Relaxed structures from a DFT study of the aqueous cleavage of the Si-O bond of Si(OSiH3)2(CH3)-OSiH3 (a cluster model of a low-k organosilicate) by HF with H3PO4; 3 further explicit waters, its parts already together

They can include metastable forms and fragments. Learned potentials proposed many of the starting structures.

The reactants' complex (1 C, 1 F, 22 H, 10 O, 1 P and 4 Si atoms, singlet), relaxed in B3LYP-D4 in a continuum of water:
39
pbc="F F F"
C 1.717 -2.632 -1.947
Si 1.108 -1.272 -0.873
O 1.077 -1.687 0.712
Si 0.497 -2.867 1.722
O 2.018 0.057 -0.978
Si 2.838 1.349 -1.566
O -0.459 -0.88 -1.256
Si -1.327 -0.658 -2.664
F -0.287 2.528 -1.447
O -1.916 1.241 2.962
P -1.778 1.228 1.421
O -1.849 -0.292 0.998
O -0.521 1.864 0.889
O -3.08 1.945 0.951
O 0.077 0.433 4.286
O -3.047 2.818 -1.467
O 1.734 0.783 2.185
H 2.752 -2.896 -1.681
H 1.702 -2.328 -3.006
H 1.088 -3.529 -1.836
H 0.287 -2.263 3.054
H 1.495 -3.959 1.813
H -0.778 -3.399 1.188
H 4.276 0.994 -1.651
H 2.343 1.7 -2.917
H 2.673 2.494 -0.645
H -2.59 0.009 -2.289
H -1.603 -1.98 -3.273
H -0.544 0.173 -3.605
H -0.355 2.241 -0.489
H -1.114 0.874 3.521
H -1.364 -0.514 0.159
H -3.097 2.275 -0.021
H 0.787 0.5 3.589
H 0.008 -0.512 4.492
H -2.092 2.769 -1.68
H -3.472 2.19 -2.073
H 1.749 -0.078 1.729
H 1.048 1.281 1.69

The products' complex (1 C, 1 F, 22 H, 10 O, 1 P and 4 Si atoms, singlet), relaxed in B3LYP-D4 in a continuum of water:
39
pbc="F F F"
C 0.774 1.151 2.291
Si -0.901 0.541 1.894
O -0.969 -1.036 1.578
Si -1.676 -2.513 1.4
O -1.574 1.403 0.66
Si -3.111 1.721 0.074
O 2.479 -1.284 0.439
Si 2.366 -2.7 1.281
F -1.889 0.795 3.158
O 2.581 1.54 -1.876
P 1.067 1.188 -1.814
O 0.381 2.356 -0.99
O 0.739 -0.142 -1.212
O 0.637 1.347 -3.305
O -1.797 -1.064 -1.743
O 3.955 0.951 0.193
O -1.805 0.732 -3.762
H 1.219 0.544 3.095
H 0.727 2.2 2.621
H 1.427 1.089 1.41
H -0.921 -3.272 0.381
H -3.089 -2.356 0.987
H -1.618 -3.227 2.697
H -3.688 2.842 0.849
H -3.952 0.514 0.223
H -2.958 2.099 -1.345
H 1.954 -3.817 0.394
H 1.397 -2.601 2.401
H 3.718 -2.96 1.826
H -1.933 0.045 -3.053
H 3.135 1.346 -1.026
H -0.352 1.139 -3.508
H 1.751 -0.939 -0.147
H 3.509 0.1 0.434
H -0.879 -0.819 -1.48
H 3.78 1.554 0.933
H -0.344 2.054 -0.389
H -2.4 1.46 -3.524
H -1.738 -1.982 -2.045

An intermediate (1 C, 1 F, 22 H, 10 O, 1 P and 4 Si atoms, singlet), relaxed in B3LYP-D4 in a continuum of water:
39
pbc="F F F"
C -1.019 -1.597 1.293
Si 0.4 -1.312 0.115
O 1.747 -2.287 0.088
Si 2.181 -3.722 -0.587
O 0.321 -0.124 -1.105
Si 0.34 -0.28 -2.761
O 1.216 -0.139 1.191
Si 2.835 0.158 1.299
F -0.389 -2.429 -1.1
O -1.189 3.868 1.354
P -1.085 2.368 0.95
O -2.45 1.817 0.684
O -0.143 2.321 -0.309
O -0.341 1.633 2.115
O 0.989 4.99 2.171
O -3.301 0.626 -1.339
O -2.96 -1.851 -1.493
H -0.729 -1.406 2.335
H -1.845 -0.913 1.045
H -1.407 -2.622 1.21
H 2.227 -3.643 -2.066
H 3.541 -4.036 -0.085
H 1.259 -4.811 -0.182
H -0.984 -0.66 -3.3
H 1.367 -1.257 -3.184
H 0.694 1.064 -3.278
H 2.988 1.463 1.992
H 3.468 0.254 -0.04
H 3.537 -0.879 2.094
H -2.02 -2.126 -1.355
H -0.322 4.305 1.671
H 0.308 0.89 1.807
H 0.08 1.389 -0.631
H -3.114 -0.413 -1.364
H 1.602 5.151 1.435
H -2.91 1.027 -2.135
H -2.893 1.099 -0.498
H -3.47 -2.308 -0.806
H 1.472 4.396 2.769

An intermediate (1 C, 1 F, 22 H, 10 O, 1 P and 4 Si atoms, singlet), relaxed in B3LYP-D4 in a continuum of water:
39
pbc="F F F"
C -1.261 -2.28 0.626
Si 0.124 -1.882 -0.537
O 1.678 -2.377 -0.277
Si 2.746 -3.451 -0.928
O -0.06 -0.618 -1.626
Si -0.339 -0.71 -3.273
O 0.686 -0.439 0.82
Si 2.291 -0.093 1.192
F -0.2 -3.071 -1.705
O -1.01 3.81 0.484
P -1.244 2.323 0.116
O -2.656 2.354 -0.549
O -0.164 1.989 -0.987
O -1.141 1.348 1.254
O 0.769 4.269 2.23
O -3.701 0.098 -1.257
O -0.099 2.163 3.683
H -0.855 -2.711 1.555
H -1.812 -1.369 0.904
H -1.964 -2.999 0.182
H 2.923 -3.199 -2.378
H 4.036 -3.251 -0.229
H 2.28 -4.843 -0.721
H -1.653 -1.332 -3.552
H 0.744 -1.459 -3.946
H -0.346 0.691 -3.747
H 2.251 1.178 1.953
H 3.082 0.096 -0.041
H 2.863 -1.16 2.036
H 0.578 1.521 3.948
H -0.25 4.009 1.164
H -0.023 0.236 1.07
H -0.073 1.016 -1.194
H -3.26 -0.665 -0.848
H 1.665 4.11 1.894
H -3.646 -0.064 -2.213
H -3.041 1.453 -0.832
H -0.504 1.785 2.868
H 0.583 3.522 2.861
